Relaxed structures: LiCd2InTe4

In LiCd2InTe4, one In atom in 4 was replaced by Mg, Si or Sn. All runs used one cell of 32 atoms, in which the atoms and the lattice relaxed.

LiCd2InTe4 (I-42m), relaxed in r2SCAN (VASP):
{"group": "I-42m", "cell": {"a": 6.556, "c": 12.793}, "sites": [["Cd", "4d", 0, 0.5, 0.25], ["In", "2b", 0, 0, 0.5], ["Li", "2a", 0, 0, 0], ["Te", "8i", 0.2475, 0.2475, 0.1214]]}

LiCd2InTe4 (I-42m), relaxed in PBEsol+D3 (SIESTA):
{"group": "I-42m", "cell": {"a": 6.416, "c": 12.438}, "sites": [["Cd", "4d", 0, 0.5, 0.25], ["In", "2b", 0, 0, 0.5], ["Li", "2a", 0, 0, 0], ["Te", "8i", 0.2424, 0.2424, 0.1212]]}

Mg substituting for In in LiCd2InTe4 (I-42m), 1 in 4, relaxed in r2SCAN (VASP):
{"group": "I-4m2", "cell": {"a": 9.23, "c": 25.652}, "sites": [["Cd", "16j", 0.2459, 0.2532, 0.6241], ["In", "2a", 0, 0, 0], ["In", "2c", 0, 0.5, 0.25], ["In", "2d", 0, 0.5, 0.75], ["Li", "4e", 0, 0, 0.2524], ["Li", "4f", 0, 0.5, 0.5018], ["Mg", "2b", 0, 0, 0.5], ["Te", "8i", 0, 0.2446, 0.8096], ["Te", "8i", 0, 0.2489, 0.3119], ["Te", "8i", 0, 0.2515, 0.5601], ["Te", "8i", 0, 0.253, 0.0609]]}

Mg substituting for In in LiCd2InTe4 (I-42m), 1 in 4, relaxed in PBEsol (VASP):
{"group": "I-4m2", "cell": {"a": 9.149, "c": 25.38}, "sites": [["Cd", "16j", 0.246, 0.2536, 0.6242], ["In", "2a", 0, 0, 0], ["In", "2c", 0, 0.5, 0.25], ["In", "2d", 0, 0.5, 0.75], ["Li", "4e", 0, 0, 0.2527], ["Li", "4f", 0, 0.5, 0.5012], ["Mg", "2b", 0, 0, 0.5], ["Te", "8i", 0, 0.2428, 0.8095], ["Te", "8i", 0, 0.2476, 0.3122], ["Te", "8i", 0, 0.2537, 0.5601], ["Te", "8i", 0, 0.2543, 0.0612]]}

Mg substituting for In in LiCd2InTe4 (I-42m), 1 in 4, relaxed in PBEsol+D3 (SIESTA):
{"group": "I-4m2", "cell": {"a": 9.032, "c": 24.946}, "sites": [["Cd", "16j", 0.2449, 0.2548, 0.8759], ["In", "2a", 0, 0, 0], ["In", "2c", 0, 0.5, 0.25], ["In", "2d", 0, 0.5, 0.75], ["Li", "4e", 0, 0, 0.2539], ["Li", "4f", 0, 0.5, 0.5004], ["Mg", "2b", 0, 0, 0.5], ["Te", "8i", 0, 0.2383, 0.8088], ["Te", "8i", 0, 0.245, 0.3126], ["Te", "8i", 0, 0.2572, 0.5591], ["Te", "8i", 0, 0.2573, 0.0613]]}

Si substituting for In in LiCd2InTe4 (I-42m), 1 in 4, spin-polarized, relaxed in r2SCAN (VASP):
{"group": "I-4m2", "cell": {"a": 9.252, "c": 25.466}, "sites": [["Cd", "16j", 0.2476, 0.2481, 0.6239], ["In", "2a", 0, 0, 0], ["In", "2c", 0, 0.5, 0.25], ["In", "2d", 0, 0.5, 0.75], ["Li", "4e", 0, 0, 0.2479], ["Li", "4f", 0, 0.5, 0.0001], ["Si", "2b", 0, 0, 0.5], ["Te", "8i", 0, 0.2431, 0.557], ["Te", "8i", 0, 0.2455, 0.3103], ["Te", "8i", 0, 0.2494, 0.8122], ["Te", "8i", 0, 0.2533, 0.0605]]}

Si substituting for In in LiCd2InTe4 (I-42m), 1 in 4, spin-polarized, relaxed in PBEsol (VASP):
{"group": "I-4m2", "cell": {"a": 9.183, "c": 25.145}, "sites": [["Cd", "16j", 0.2475, 0.2479, 0.3761], ["In", "2a", 0, 0, 0], ["In", "2c", 0, 0.5, 0.25], ["In", "2d", 0, 0.5, 0.75], ["Li", "4e", 0, 0, 0.2475], ["Li", "4f", 0, 0.5, 0.5005], ["Si", "2b", 0, 0, 0.5], ["Te", "8i", 0, 0.2431, 0.557], ["Te", "8i", 0, 0.2436, 0.3102], ["Te", "8i", 0, 0.2485, 0.8126], ["Te", "8i", 0, 0.2552, 0.0604]]}

Si substituting for In in LiCd2InTe4 (I-42m), 1 in 4, spin-polarized, relaxed in PBEsol+D3 (SIESTA):
{"group": "I-4m2", "cell": {"a": 9.064, "c": 24.695}, "sites": [["Cd", "16j", 0.2468, 0.248, 0.6238], ["In", "2a", 0, 0, 0], ["In", "2c", 0, 0.5, 0.25], ["In", "2d", 0, 0.5, 0.75], ["Li", "4e", 0, 0, 0.2477], ["Li", "4f", 0, 0.5, 0.0001], ["Si", "2b", 0, 0, 0.5], ["Te", "8i", 0, 0.2401, 0.3101], ["Te", "8i", 0, 0.2445, 0.8122], ["Te", "8i", 0, 0.2502, 0.5565], ["Te", "8i", 0, 0.258, 0.0606]]}

Sn substituting for In in LiCd2InTe4 (I-42m), 1 in 4, spin-polarized, relaxed in r2SCAN (VASP):
{"group": "I-4m2", "cell": {"a": 9.271, "c": 25.749}, "sites": [["Cd", "16j", 0.2466, 0.2489, 0.8741], ["In", "2a", 0, 0, 0], ["In", "2c", 0, 0.5, 0.25], ["In", "2d", 0, 0.5, 0.75], ["Li", "4e", 0, 0, 0.2525], ["Li", "4f", 0, 0.5, 0.0022], ["Sn", "2b", 0, 0, 0.5], ["Te", "8i", 0, 0.2447, 0.8087], ["Te", "8i", 0, 0.2491, 0.3116], ["Te", "8i", 0, 0.2509, 0.0612], ["Te", "8i", 0, 0.2644, 0.5625]]}

Sn substituting for In in LiCd2InTe4 (I-42m), 1 in 4, spin-polarized, relaxed in PBEsol (VASP):
{"group": "I-4m2", "cell": {"a": 9.191, "c": 25.464}, "sites": [["Cd", "16j", 0.2467, 0.249, 0.8742], ["In", "2a", 0, 0, 0], ["In", "2c", 0, 0.5, 0.25], ["In", "2d", 0, 0.5, 0.75], ["Li", "4e", 0, 0, 0.2526], ["Li", "4f", 0, 0.5, 0.0027], ["Sn", "2b", 0, 0, 0.5], ["Te", "8i", 0, 0.2432, 0.8089], ["Te", "8i", 0, 0.2475, 0.3117], ["Te", "8i", 0, 0.2523, 0.0614], ["Te", "8i", 0, 0.2657, 0.5623]]}

Sn substituting for In in LiCd2InTe4 (I-42m), 1 in 4, spin-polarized, relaxed in PBEsol+D3 (SIESTA):
{"group": "I-4m2", "cell": {"a": 9.065, "c": 25.059}, "sites": [["Cd", "16j", 0.2454, 0.2503, 0.8742], ["In", "2a", 0, 0, 0], ["In", "2c", 0, 0.5, 0.25], ["In", "2d", 0, 0.5, 0.75], ["Li", "4e", 0, 0, 0.2536], ["Li", "4f", 0, 0.5, 0.0044], ["Sn", "2b", 0, 0, 0.5], ["Te", "8i", 0, 0.2389, 0.8082], ["Te", "8i", 0, 0.2446, 0.3121], ["Te", "8i", 0, 0.2546, 0.0617], ["Te", "8i", 0, 0.2717, 0.5617]]}
